Relaxed structures from a DFT study of N at the coincidence interface of Ru(0001) with N-terminated wurtzite AlN(000-1)

They can include metastable forms and reference structures, such as a clean host or a free molecule. Learned potentials proposed many of the starting structures, and made any amorphous part.

A periodic cell (Al36N37Ru83), relaxed in r2SCAN with the first 30 atoms held:
156
Lattice="8.1129 4.684 0 -8.1129 4.684 0 0 0 25.2926" pbc="T T T"
N 0.906 1.561 21.113
N -1.788 3.129 21.113
N 3.62 3.129 21.113
N -4.504 4.696 21.113
N 0.905 4.696 21.113
N 6.314 4.696 21.113
N -1.799 6.245 21.113
N 3.61 6.245 21.113
N 0.916 7.813 21.113
Al -2.707 1.585 21.735
Al 2.702 1.585 21.735
Al -5.381 3.128 21.735
Al 0.028 3.128 21.735
Al -2.707 4.673 21.735
Al 2.701 4.673 21.735
Al -0.002 6.269 21.735
Al -2.676 7.812 21.735
Al -0.003 9.357 21.735
Ru 0.454 0.797 24.233
Ru -3.598 3.129 24.205
Ru -0.901 3.12 24.233
Ru 1.81 3.129 24.205
Ru 4.508 3.12 24.233
Ru -4.94 5.469 24.233
Ru -2.25 5.481 24.233
Ru 0.469 5.469 24.233
Ru 3.159 5.481 24.233
Ru 5.878 5.469 24.233
Ru -0.894 7.813 24.205
Ru 1.803 7.804 24.233
Ru -0.879 1.591 1.023
Ru 1.846 1.597 1.019
Ru -4.944 3.912 1.019
Ru 0.464 3.912 1.018
Ru 5.872 3.911 1.017
Ru -2.245 3.953 1.02
Ru 3.163 3.953 1.019
Ru -3.583 6.276 1.022
Ru -0.857 6.282 1.016
Ru 1.826 6.275 1.024
Ru 4.55 6.281 1.017
Ru 0.459 8.636 1.019
Ru 0.492 0.843 3.139
Ru -3.569 3.177 3.139
Ru -0.874 3.178 3.14
Ru 1.839 3.177 3.142
Ru 4.534 3.176 3.138
Ru -4.92 5.514 3.137
Ru -2.212 5.527 3.139
Ru 0.486 5.512 3.134
Ru 3.197 5.524 3.14
Ru 5.896 5.512 3.135
Ru -0.866 7.862 3.143
Ru 1.831 7.86 3.136
Ru -0.856 1.646 5.281
Ru 1.855 1.645 5.285
Ru -4.9 3.993 5.275
Ru -2.2 3.984 5.287
Ru 0.506 3.984 5.277
Ru 3.201 3.979 5.289
Ru 5.905 3.989 5.273
Ru -3.557 6.324 5.289
Ru -0.851 6.323 5.281
Ru 1.852 6.317 5.282
Ru 4.556 6.325 5.283
Ru 0.505 8.665 5.277
Ru 0.509 0.895 7.402
Ru -3.543 3.229 7.429
Ru -0.816 3.234 7.439
Ru 4.588 3.231 7.427
Ru -4.902 5.585 7.449
Ru -2.192 5.573 7.432
Ru 0.508 5.58 7.439
Ru 3.21 5.555 7.436
Ru 5.922 5.583 7.435
Ru -0.85 7.918 7.412
Ru 1.913 7.897 7.388
Ru 1.86 3.224 7.457
Ru 0.578 8.65 9.442
Ru -2.152 4.008 9.533
Ru -0.864 1.694 9.589
Ru 1.841 1.669 9.627
Ru 3.269 3.986 9.553
Ru -4.857 4.062 9.569
Ru 0.535 4.08 9.59
Ru 5.955 4.069 9.564
Ru -3.514 6.39 9.557
Ru -0.837 6.425 9.56
Ru 1.864 6.365 9.553
Ru 4.544 6.378 9.557
N 0.375 0.702 10.765
Ru -3.468 3.333 11.586
Ru -0.7 3.301 11.635
Ru 1.929 3.313 11.62
Ru -2.228 5.485 11.574
Ru 3.155 5.464 11.577
Ru -4.891 5.714 11.632
Ru 2.071 7.851 11.646
Ru 4.845 3.233 11.659
Ru 5.759 5.718 11.671
Ru 0.389 5.827 11.667
Ru -0.543 8.46 11.667
N -0.074 2.993 13.65
N -2.768 4.57 13.623
N 2.64 4.575 13.628
N -5.472 6.116 13.653
N -0.039 6.092 13.734
N 5.372 6.112 13.742
N -2.802 7.688 13.722
N 2.622 7.695 13.709
N -0.112 9.172 13.677
Al 0.807 1.39 14.137
Al -1.857 3.007 14.237
Al 3.525 3.004 14.235
Al 0.846 4.545 14.239
Al -4.573 4.572 14.228
Al -1.854 6.141 14.239
Al 3.552 6.138 14.242
Al 6.236 4.544 14.274
Al 0.829 7.669 14.257
N 0.85 1.462 16.085
N -1.848 3.046 16.14
N 3.547 3.039 16.14
N -4.544 4.598 16.134
N 0.867 4.583 16.143
N -1.847 6.16 16.141
N 3.561 6.16 16.143
N 6.262 4.593 16.172
N 0.859 7.715 16.162
Al -0.036 3.026 16.708
Al -2.745 4.606 16.728
Al 2.663 4.603 16.732
Al -5.465 6.16 16.703
Al -0.038 6.155 16.723
Al 5.368 6.167 16.723
Al -2.755 7.721 16.728
Al 2.664 7.727 16.724
Al -0.041 9.283 16.719
N -0.017 3.072 18.616
N -2.726 4.639 18.627
N 2.684 4.64 18.63
N -5.436 6.201 18.613
N -0.022 6.198 18.626
N 5.387 6.205 18.626
N -2.727 7.759 18.629
N 2.688 7.764 18.626
N -0.019 9.324 18.624
Al 0.882 1.517 19.21
Al -1.816 3.083 19.206
Al 3.588 3.08 19.207
Al -4.528 4.649 19.206
Al 0.881 4.643 19.206
Al 6.29 4.647 19.203
Al -1.822 6.203 19.21
Al 3.588 6.205 19.21
Al 0.887 7.766 19.204

A slab (Al36N37Ru84, net moment 2.6 μB), relaxed in r2SCAN with the first 30 atoms held:
157
Lattice="8.1129 4.684 0 -8.1129 4.684 0 0 0 36.14" pbc="T T F"
N 0.907 1.561 13.848
N -1.787 3.129 13.848
N 3.621 3.129 13.848
N -4.502 4.696 13.848
N 0.906 4.696 13.848
N 6.315 4.696 13.848
N -1.798 6.245 13.848
N 3.611 6.245 13.848
N 0.917 7.813 13.848
Al -2.706 1.585 14.47
Al 2.703 1.585 14.47
Al -5.38 3.128 14.47
Al 0.029 3.128 14.47
Al -2.706 4.672 14.47
Al 2.702 4.672 14.47
Al -0.001 6.269 14.47
Al -2.675 7.812 14.47
Al -0.002 9.356 14.47
Ru -3.597 3.128 16.94
Ru 1.811 3.128 16.94
Ru -0.893 7.812 16.94
Ru 0.455 0.797 16.967
Ru -0.9 3.12 16.967
Ru 4.509 3.12 16.967
Ru -4.939 5.469 16.967
Ru -2.249 5.481 16.967
Ru 0.47 5.468 16.967
Ru 3.16 5.481 16.967
Ru 5.879 5.468 16.967
Ru 1.804 7.804 16.967
N -2.696 1.568 4.234
N -2.694 1.568 5.328
N 0.021 0.021 6.53
N -5.393 3.147 6.53
N 0.021 3.114 6.53
N 5.398 3.125 6.53
N -2.715 4.693 6.53
N 2.72 4.671 6.531
N 2.713 1.567 6.684
N 0.009 6.251 6.672
Al 0.95 4.62 6.938
Al -1.875 6.251 6.938
Al 0.951 7.882 6.938
Al 0.856 1.567 6.968
Al 3.642 3.176 6.968
Al -4.471 4.643 6.968
Al -1.616 3.437 7.074
Al 6.497 4.382 7.074
Al 3.258 6.251 7.075
N 0.922 1.567 8.943
N -1.806 3.108 8.91
N 3.609 3.118 8.943
N -4.505 4.701 8.942
N 0.904 4.699 8.928
N 6.306 4.711 8.91
N -1.784 6.251 8.928
N 3.638 6.251 8.911
N 0.905 7.804 8.928
Al -5.404 3.147 9.445
Al 0.027 3.123 9.445
Al -8.086 4.695 9.445
Al -2.71 4.702 9.445
Al 2.708 4.671 9.445
Al -2.709 7.8 9.445
Al -2.696 1.568 9.481
Al 2.713 1.568 9.469
Al 0.008 6.252 9.462
N 0.004 0.004 11.377
N -2.697 1.569 11.385
N 2.712 1.569 11.397
N -5.397 3.125 11.377
N 0.007 3.129 11.377
N 5.422 3.132 11.377
N -2.694 4.685 11.376
N 2.713 4.692 11.377
N 0.008 6.253 11.391
Al 0.907 1.564 11.919
Al -1.789 3.132 11.928
Al 3.618 3.13 11.919
Al -4.499 4.691 11.92
Al 0.908 4.694 11.919
Al 6.319 4.69 11.928
Al -1.795 6.248 11.919
Al 3.609 6.248 11.928
Al 0.913 7.812 11.919
Ru -0.892 1.567 19.045
Ru 1.835 1.571 19.042
Ru -4.957 3.888 19.042
Ru -2.259 3.928 19.042
Ru 0.452 3.888 19.043
Ru 3.149 3.928 19.042
Ru 5.861 3.888 19.043
Ru -3.596 6.251 19.045
Ru -0.87 6.255 19.042
Ru 1.812 6.251 19.045
Ru 4.539 6.255 19.042
Ru 0.445 8.612 19.042
Ru 0.465 0.794 21.161
Ru -3.597 3.128 21.162
Ru -0.903 3.129 21.161
Ru 1.812 3.128 21.162
Ru 4.506 3.129 21.161
Ru -4.946 5.462 21.161
Ru -2.239 5.478 21.161
Ru 0.463 5.462 21.161
Ru 3.17 5.478 21.161
Ru 5.871 5.462 21.161
Ru -0.893 7.812 21.162
Ru 1.802 7.813 21.161
Ru -0.893 1.566 23.306
Ru 1.813 1.567 23.308
Ru -4.951 3.907 23.307
Ru -2.247 3.91 23.308
Ru 0.458 3.907 23.307
Ru 3.162 3.91 23.308
Ru 5.867 3.907 23.307
Ru -3.598 6.25 23.306
Ru -0.892 6.251 23.308
Ru 1.811 6.25 23.306
Ru 4.517 6.251 23.308
Ru 0.458 8.594 23.308
Ru 0.459 0.785 25.447
Ru -3.597 3.129 25.447
Ru -0.891 3.128 25.447
Ru 1.811 3.129 25.447
Ru 4.517 3.128 25.447
Ru -4.95 5.471 25.447
Ru -2.246 5.469 25.447
Ru 0.459 5.471 25.447
Ru 3.163 5.469 25.447
Ru 5.867 5.471 25.447
Ru -0.893 7.813 25.447
Ru 1.813 7.812 25.447
Ru -0.891 1.569 27.58
Ru 1.814 1.568 27.581
Ru -4.947 3.91 27.581
Ru -2.243 3.911 27.581
Ru 0.462 3.91 27.581
Ru 3.166 3.911 27.581
Ru 5.871 3.91 27.581
Ru -3.595 6.253 27.58
Ru -0.89 6.252 27.581
Ru 1.814 6.253 27.58
Ru 4.518 6.252 27.581
Ru 0.462 8.595 27.581
Ru 0.463 0.788 29.626
Ru -3.595 3.13 29.626
Ru -0.891 3.13 29.626
Ru 1.814 3.13 29.626
Ru 4.518 3.13 29.626
Ru -4.946 5.471 29.626
Ru -2.241 5.472 29.626
Ru 0.462 5.471 29.626
Ru 3.167 5.472 29.626
Ru 5.871 5.471 29.626
Ru -0.89 7.814 29.626
Ru 1.814 7.814 29.626

A slab (Al36N36Ru84, net moment 5.7 μB), relaxed in r2SCAN with the first 30 atoms held:
156
Lattice="8.1129 4.684 0 -8.1129 4.684 0 0 0 36.14" pbc="T T F"
N 0.907 1.561 13.848
N -1.787 3.129 13.848
N 3.621 3.129 13.848
N -4.502 4.696 13.848
N 0.906 4.696 13.848
N 6.315 4.696 13.848
N -1.798 6.245 13.848
N 3.611 6.245 13.848
N 0.917 7.813 13.848
Al -2.706 1.585 14.47
Al 2.703 1.585 14.47
Al -5.38 3.128 14.47
Al 0.029 3.128 14.47
Al -2.706 4.672 14.47
Al 2.702 4.672 14.47
Al -0.001 6.269 14.47
Al -2.675 7.812 14.47
Al -0.002 9.356 14.47
Ru -3.597 3.128 16.94
Ru 1.811 3.128 16.94
Ru -0.893 7.812 16.94
Ru 0.455 0.797 16.967
Ru -0.9 3.12 16.967
Ru 4.509 3.12 16.967
Ru -4.939 5.469 16.967
Ru -2.249 5.481 16.967
Ru 0.47 5.468 16.967
Ru 3.16 5.481 16.967
Ru 5.879 5.468 16.967
Ru 1.804 7.804 16.967
N 0.009 0.006 6.592
N -5.4 3.129 6.593
N 0.009 3.128 6.593
N 5.417 3.128 6.593
N -2.696 4.69 6.593
N 2.713 4.689 6.592
N -2.696 1.567 6.657
N 2.713 1.567 6.656
N 0.009 6.251 6.657
Al 0.869 1.567 6.979
Al -1.773 3.165 6.978
Al 3.635 3.164 6.979
Al -4.478 4.654 6.979
Al 0.931 4.654 6.979
Al 6.34 4.654 6.977
Al -1.836 6.251 6.979
Al 3.572 6.251 6.978
Al 0.931 7.849 6.979
N 0.921 1.567 8.933
N -1.799 3.12 8.932
N 3.609 3.119 8.933
N -4.504 4.7 8.933
N 0.905 4.699 8.932
N 6.313 4.699 8.932
N -1.785 6.251 8.932
N 3.624 6.251 8.932
N 0.905 7.804 8.932
Al 0.008 0.005 9.444
Al -5.399 3.128 9.444
Al 0.009 3.128 9.444
Al 5.418 3.129 9.444
Al -2.696 4.689 9.444
Al 2.713 4.689 9.444
Al -2.696 1.568 9.473
Al 2.712 1.568 9.474
Al 0.008 6.252 9.473
N 0.007 0.004 11.376
N -2.697 1.569 11.391
N 2.712 1.569 11.391
N -5.398 3.129 11.376
N 0.01 3.128 11.376
N 5.419 3.129 11.376
N -2.697 4.688 11.376
N 2.712 4.688 11.376
N 0.007 6.253 11.391
Al 0.906 1.564 11.924
Al -1.79 3.13 11.924
Al 3.619 3.131 11.924
Al -4.499 4.691 11.924
Al 0.909 4.691 11.924
Al 6.318 4.691 11.924
Al -1.798 6.248 11.924
Al 3.611 6.248 11.924
Al 0.914 7.815 11.923
Ru -0.892 1.567 19.045
Ru 1.835 1.571 19.042
Ru -4.957 3.888 19.042
Ru -2.259 3.928 19.042
Ru 0.452 3.888 19.043
Ru 3.149 3.928 19.042
Ru 5.861 3.888 19.043
Ru -3.596 6.251 19.045
Ru -0.87 6.255 19.042
Ru 1.812 6.251 19.045
Ru 4.539 6.255 19.042
Ru 0.445 8.612 19.042
Ru 0.465 0.794 21.161
Ru -3.597 3.128 21.162
Ru -0.903 3.129 21.161
Ru 1.812 3.128 21.162
Ru 4.506 3.129 21.16
Ru -4.946 5.462 21.161
Ru -2.239 5.478 21.161
Ru 0.463 5.462 21.161
Ru 3.17 5.478 21.161
Ru 5.871 5.462 21.161
Ru -0.893 7.812 21.162
Ru 1.802 7.813 21.16
Ru -0.893 1.566 23.306
Ru 1.813 1.567 23.308
Ru -4.951 3.907 23.307
Ru -2.247 3.91 23.307
Ru 0.458 3.907 23.307
Ru 3.162 3.91 23.307
Ru 5.867 3.907 23.307
Ru -3.598 6.25 23.306
Ru -0.892 6.251 23.308
Ru 1.811 6.25 23.306
Ru 4.517 6.251 23.308
Ru 0.458 8.594 23.307
Ru 0.459 0.785 25.446
Ru -3.597 3.129 25.446
Ru -0.891 3.128 25.447
Ru 1.811 3.128 25.446
Ru 4.517 3.128 25.447
Ru -4.95 5.471 25.446
Ru -2.246 5.469 25.446
Ru 0.459 5.471 25.446
Ru 3.163 5.469 25.446
Ru 5.867 5.471 25.446
Ru -0.893 7.813 25.446
Ru 1.813 7.812 25.447
Ru -0.891 1.569 27.58
Ru 1.814 1.568 27.58
Ru -4.947 3.91 27.58
Ru -2.243 3.911 27.58
Ru 0.462 3.91 27.58
Ru 3.166 3.911 27.58
Ru 5.87 3.91 27.58
Ru -3.595 6.253 27.58
Ru -0.89 6.252 27.58
Ru 1.814 6.253 27.58
Ru 4.519 6.252 27.58
Ru 0.462 8.595 27.58
Ru 0.463 0.788 29.626
Ru -3.595 3.13 29.625
Ru -0.891 3.13 29.625
Ru 1.814 3.13 29.625
Ru 4.518 3.13 29.625
Ru -4.946 5.471 29.625
Ru -2.241 5.472 29.626
Ru 0.462 5.471 29.625
Ru 3.167 5.472 29.626
Ru 5.871 5.471 29.626
Ru -0.89 7.814 29.625
Ru 1.814 7.814 29.626

A slab (Al36N37Ru84, net moment 5.8 μB), relaxed in r2SCAN with the first 30 atoms held:
157
Lattice="8.1129 4.684 0 -8.1129 4.684 0 0 0 36.14" pbc="T T F"
N 0.907 1.561 13.848
N -1.787 3.129 13.848
N 3.621 3.129 13.848
N -4.502 4.696 13.848
N 0.906 4.696 13.848
N 6.315 4.696 13.848
N -1.798 6.245 13.848
N 3.611 6.245 13.848
N 0.917 7.813 13.848
Al -2.706 1.585 14.47
Al 2.703 1.585 14.47
Al -5.38 3.128 14.47
Al 0.029 3.128 14.47
Al -2.706 4.672 14.47
Al 2.702 4.672 14.47
Al -0.001 6.269 14.47
Al -2.675 7.812 14.47
Al -0.002 9.356 14.47
Ru -3.597 3.128 16.94
Ru 1.811 3.128 16.94
Ru -0.893 7.812 16.94
Ru 0.455 0.797 16.967
Ru -0.9 3.12 16.967
Ru 4.509 3.12 16.967
Ru -4.939 5.469 16.967
Ru -2.249 5.481 16.967
Ru 0.47 5.468 16.967
Ru 3.16 5.481 16.967
Ru 5.879 5.468 16.967
Ru 1.804 7.804 16.967
N 0.009 0.006 6.502
N -2.696 4.69 6.502
N 2.713 4.69 6.502
N -2.696 1.567 6.647
N 2.713 1.567 6.647
N -5.4 3.128 6.647
N 0.009 3.128 6.647
N 5.417 3.129 6.647
N 0.009 6.251 6.647
Al 0.874 1.505 6.974
Al -1.83 3.191 6.974
Al 3.579 3.191 6.973
Al -4.426 4.69 6.973
Al 0.982 4.69 6.974
Al 6.391 4.69 6.973
Al -1.83 6.189 6.973
Al 3.578 6.189 6.974
Al 0.874 7.875 6.973
N 0.917 1.579 8.921
N -1.787 3.117 8.921
N 3.622 3.117 8.921
N -4.512 4.69 8.921
N 0.896 4.69 8.921
N 6.305 4.69 8.921
N -1.787 6.263 8.921
N 3.621 6.263 8.921
N 0.918 7.801 8.921
Al 0.009 0.005 9.43
Al -2.696 4.689 9.43
Al 2.713 4.689 9.43
Al -2.696 1.568 9.467
Al 2.713 1.568 9.467
Al -5.399 3.129 9.467
Al 0.009 3.129 9.467
Al 5.418 3.129 9.467
Al 0.008 6.252 9.467
N 0.008 0.004 11.364
N -2.697 1.569 11.383
N 2.712 1.569 11.383
N -5.398 3.129 11.383
N 0.011 3.128 11.383
N 5.419 3.129 11.383
N -2.697 4.688 11.364
N 2.712 4.688 11.364
N 0.008 6.253 11.383
Al 0.908 1.562 11.928
Al -1.792 3.131 11.928
Al 3.617 3.131 11.928
Al -4.498 4.693 11.928
Al 0.911 4.693 11.928
Al 6.319 4.693 11.928
Al -1.797 6.246 11.928
Al 3.612 6.246 11.928
Al 0.912 7.815 11.928
Ru -0.891 1.567 19.035
Ru 1.834 1.571 19.043
Ru -4.958 3.888 19.044
Ru -2.258 3.927 19.043
Ru 0.452 3.888 19.043
Ru 3.151 3.928 19.043
Ru 5.861 3.889 19.044
Ru -3.596 6.251 19.045
Ru -0.87 6.254 19.043
Ru 1.813 6.251 19.046
Ru 4.539 6.255 19.042
Ru 0.446 8.611 19.043
Ru 0.465 0.794 21.168
Ru -3.596 3.128 21.158
Ru -0.902 3.128 21.167
Ru 1.812 3.128 21.157
Ru 4.506 3.131 21.161
Ru -4.946 5.461 21.161
Ru -2.237 5.477 21.162
Ru 0.462 5.462 21.161
Ru 3.171 5.477 21.162
Ru 5.873 5.463 21.167
Ru -0.891 7.812 21.158
Ru 1.803 7.815 21.161
Ru -0.892 1.567 23.297
Ru 1.815 1.567 23.313
Ru -4.951 3.908 23.304
Ru -2.247 3.911 23.313
Ru 0.46 3.909 23.312
Ru 3.164 3.911 23.305
Ru 5.867 3.906 23.312
Ru -0.892 6.25 23.305
Ru -3.597 6.25 23.303
Ru 1.811 6.25 23.303
Ru 4.516 6.251 23.312
Ru 0.458 8.592 23.313
Ru 0.461 0.784 25.447
Ru -3.596 3.128 25.433
Ru -0.892 3.13 25.447
Ru 1.811 3.128 25.433
Ru 4.522 3.13 25.448
Ru -4.952 5.474 25.448
Ru -2.246 5.465 25.448
Ru 0.46 5.467 25.448
Ru 3.167 5.471 25.448
Ru 5.866 5.47 25.448
Ru -0.893 7.813 25.434
Ru 1.809 7.813 25.448
Ru -0.891 1.568 27.529
Ru 1.811 1.564 27.594
Ru -4.954 3.914 27.575
Ru -2.237 3.91 27.594
Ru 0.457 3.909 27.594
Ru 3.174 3.915 27.575
Ru 5.869 3.915 27.594
Ru -0.89 6.244 27.575
Ru 4.521 6.248 27.594
Ru -3.595 6.253 27.575
Ru 1.814 6.252 27.576
Ru 0.464 8.599 27.594
Ru 4.518 3.145 29.633
Ru -3.659 3.167 29.616
Ru 1.88 3.167 29.616
Ru -4.962 5.462 29.633
Ru -2.228 5.463 29.634
Ru 0.448 5.461 29.633
Ru 3.18 5.464 29.633
Ru -0.89 7.738 29.616
Ru 1.813 7.83 29.633
Ru 0.537 0.746 29.695
Ru -0.89 3.215 29.695
Ru 5.794 5.426 29.695
N -0.892 1.567 30.664

A slab (Al36N37Ru83, net moment 5.8 μB), relaxed in r2SCAN with the first 30 atoms held:
156
Lattice="8.1129 4.684 0 -8.1129 4.684 0 0 0 36.14" pbc="T T F"
N 0.907 1.561 13.848
N -1.787 3.129 13.848
N 3.621 3.129 13.848
N -4.502 4.696 13.848
N 0.906 4.696 13.848
N 6.315 4.696 13.848
N -1.798 6.245 13.848
N 3.611 6.245 13.848
N 0.917 7.813 13.848
Al -2.706 1.585 14.47
Al 2.703 1.585 14.47
Al -5.38 3.128 14.47
Al 0.029 3.128 14.47
Al -2.706 4.672 14.47
Al 2.702 4.672 14.47
Al -0.001 6.269 14.47
Al -2.675 7.812 14.47
Al -0.002 9.356 14.47
Ru -3.597 3.128 16.94
Ru 1.811 3.128 16.94
Ru -0.893 7.812 16.94
Ru 0.455 0.797 16.967
Ru -0.9 3.12 16.967
Ru 4.509 3.12 16.967
Ru -4.939 5.469 16.967
Ru -2.249 5.481 16.967
Ru 0.47 5.468 16.967
Ru 3.16 5.481 16.967
Ru 5.879 5.468 16.967
Ru 1.804 7.804 16.967
N 0.009 0.006 6.502
N -2.696 4.69 6.501
N 2.713 4.69 6.501
N -2.696 1.568 6.647
N 2.713 1.568 6.647
N -5.4 3.129 6.647
N 0.009 3.129 6.647
N 5.418 3.129 6.648
N 0.009 6.252 6.647
Al 0.874 1.505 6.974
Al -1.83 3.191 6.973
Al 3.578 3.191 6.974
Al -4.426 4.69 6.973
Al 0.982 4.69 6.973
Al 6.391 4.69 6.974
Al -1.83 6.189 6.974
Al 3.578 6.189 6.974
Al 0.874 7.875 6.974
N 0.917 1.579 8.921
N -1.787 3.117 8.921
N 3.622 3.117 8.921
N -4.512 4.69 8.921
N 0.896 4.691 8.921
N 6.305 4.691 8.921
N -1.787 6.263 8.921
N 3.621 6.263 8.921
N 0.918 7.801 8.921
Al 0.009 0.006 9.43
Al -2.696 4.689 9.43
Al 2.713 4.69 9.43
Al -2.696 1.568 9.467
Al 2.713 1.568 9.467
Al -5.399 3.129 9.467
Al 0.009 3.129 9.467
Al 5.418 3.129 9.467
Al 0.008 6.252 9.467
N 0.008 0.004 11.364
N -2.697 1.569 11.383
N 2.712 1.569 11.383
N -5.398 3.129 11.383
N 0.011 3.129 11.383
N 5.419 3.129 11.383
N -2.696 4.688 11.364
N 2.712 4.688 11.364
N 0.008 6.253 11.383
Al 0.908 1.562 11.928
Al -1.792 3.131 11.928
Al 3.617 3.131 11.928
Al -4.498 4.693 11.928
Al 0.911 4.693 11.928
Al 6.319 4.693 11.928
Al -1.797 6.247 11.928
Al 3.612 6.247 11.928
Al 0.912 7.815 11.928
Ru -0.891 1.566 19.047
Ru 1.835 1.572 19.033
Ru -4.956 3.887 19.044
Ru -2.26 3.928 19.046
Ru 0.454 3.887 19.039
Ru 3.148 3.926 19.038
Ru 5.862 3.888 19.045
Ru 1.813 6.249 19.046
Ru -3.595 6.251 19.047
Ru -0.869 6.255 19.044
Ru 4.54 6.255 19.043
Ru 0.445 8.612 19.044
Ru 0.468 0.794 21.164
Ru -3.595 3.128 21.16
Ru -0.9 3.129 21.157
Ru 1.814 3.127 21.175
Ru 4.507 3.129 21.157
Ru -4.946 5.462 21.162
Ru -2.239 5.478 21.164
Ru 0.466 5.461 21.159
Ru 3.169 5.477 21.159
Ru 5.874 5.462 21.163
Ru -0.892 7.812 21.16
Ru 1.802 7.812 21.159
Ru -0.891 1.566 23.319
Ru 1.814 1.563 23.301
Ru -4.948 3.905 23.309
Ru -2.249 3.91 23.305
Ru 0.458 3.909 23.31
Ru 3.163 3.911 23.31
Ru 5.871 3.909 23.305
Ru -3.596 6.25 23.319
Ru 1.812 6.249 23.317
Ru -0.891 6.252 23.303
Ru 4.519 6.253 23.303
Ru 0.457 8.592 23.309
Ru -3.598 3.127 25.442
Ru -0.883 3.139 25.44
Ru 1.813 3.132 25.446
Ru 4.511 3.14 25.441
Ru -4.954 5.473 25.449
Ru 0.459 5.461 25.443
Ru 3.165 5.458 25.444
Ru -0.891 7.811 25.441
Ru 1.813 7.815 25.437
Ru 0.464 0.787 25.451
Ru -2.248 5.474 25.453
Ru 5.873 5.477 25.452
Ru 1.815 1.59 27.532
Ru -0.874 1.584 27.57
Ru -4.937 3.915 27.584
Ru -2.257 3.92 27.572
Ru 0.507 3.893 27.589
Ru 3.122 3.893 27.59
Ru 5.889 3.921 27.572
Ru 1.814 6.246 27.574
Ru -3.611 6.268 27.569
Ru -0.899 6.25 27.576
Ru 4.53 6.251 27.576
Ru 0.453 8.597 27.585
Ru -3.581 3.105 29.619
Ru -0.931 3.184 29.599
Ru 4.562 3.183 29.598
Ru -2.258 5.477 29.629
Ru 0.441 5.477 29.602
Ru 3.189 5.481 29.601
Ru 5.885 5.476 29.629
Ru -0.905 7.788 29.619
Ru 1.815 7.754 29.617
Ru 0.382 0.727 29.707
Ru -4.87 5.414 29.706
N 1.813 1.141 30.745
